Relaxed structures: P42/mnm CrO2(101) on P63/mmc Ru(10-10)

1 cell of CrO2(101) on 2 of Ru(10-10), with [010] along [0001]; the film is strained by +2.2% and −3.2% in the plane and +0.5% along its normal. The learned potential PET-MAD placed the film on the substrate, for up to three pairs of terminations. DFT then relaxed up to 6 Å on each side of the interface, with the rest of the substrate held and the rest of the film rigid, and the same atoms of each slab alone.

The interface (10 Cr, 20 O and 20 Ru atoms), relaxed in r2SCAN+rVV10:
50
Lattice="0 4.2669 0 -5.3983 0 0 0 0 36" pbc="T T F"
Ru -5.397 3.196 6.577
Ru -2.698 3.196 6.577
Ru -4.047 1.063 7.239
Ru -1.348 1.063 7.239
Ru -4.05 3.199 8.763
Ru -1.35 3.199 8.763
Ru -2.699 1.065 9.532
Ru 0 1.065 9.532
Ru -2.7 3.2 11.117
Ru -0.001 3.2 11.117
Ru -4.049 1.065 11.866
Ru -1.351 1.065 11.87
Ru -4.056 3.214 13.454
Ru -1.353 3.215 13.459
Ru -2.708 1.039 14.212
Ru 0 1.055 14.212
Ru -2.709 3.152 15.729
Ru -0.007 3.169 15.728
Ru -4.052 1.113 16.504
Ru -1.364 1.143 16.501
O -4.069 0.517 18.339
O -1.383 0.764 18.366
Cr -5.325 1.675 19.206
Cr -2.632 3.856 19.216
O -3.807 2.6 19.875
O -1.103 2.94 19.867
O -2.486 0.465 20.811
O -5.181 0.799 20.808
Cr -3.694 1.721 21.593
Cr -0.992 3.815 21.589
O -2.166 2.577 22.326
O -4.865 2.956 22.328
O -0.898 0.435 23.256
O -3.6 0.834 23.257
Cr -2.074 1.701 24.019
Cr -4.773 3.834 24.019
O -0.511 2.543 24.759
O -3.211 2.992 24.759
O -4.693 0.409 25.723
O -1.994 0.858 25.723
Cr -0.431 1.701 26.463
Cr -3.13 3.834 26.463
O -4.267 2.543 27.203
O -1.568 2.992 27.203
O -3.05 0.409 28.167
O -0.351 0.858 28.167
Cr -4.187 1.701 28.907
Cr -1.488 3.834 28.907
O -2.624 2.543 29.646
O -5.323 2.992 29.646

The strained slab of P42/mnm CrO2(101) alone (10 Cr and 20 O atoms), relaxed in r2SCAN+rVV10:
30
Lattice="0 4.2669 0 -5.3983 0 0 0 0 25.6" pbc="T T F"
O -1.292 0.178 7.226
O -3.984 4.186 7.222
Cr -5.236 0.933 7.996
Cr -2.536 3.424 7.996
O -3.669 2.02 8.651
O -0.973 2.332 8.653
O -5.094 0.217 9.63
O -2.393 4.143 9.629
Cr -3.586 1.163 10.36
Cr -0.887 3.194 10.36
O -2.058 1.985 11.112
O -4.759 2.37 11.113
O -3.496 0.251 12.043
O -0.796 4.107 12.042
Cr -1.964 1.112 12.8
Cr -4.664 3.245 12.8
O -0.402 1.954 13.54
O -3.101 2.403 13.54
O -1.884 0.269 14.504
O -4.583 4.087 14.504
Cr -0.322 1.112 15.244
Cr -3.021 3.245 15.244
O -4.157 1.954 15.983
O -1.458 2.403 15.983
O -0.242 0.269 16.948
O -2.941 4.087 16.948
Cr -4.077 1.112 17.687
Cr -1.378 3.245 17.687
O -2.515 1.954 18.427
O -5.214 2.403 18.427
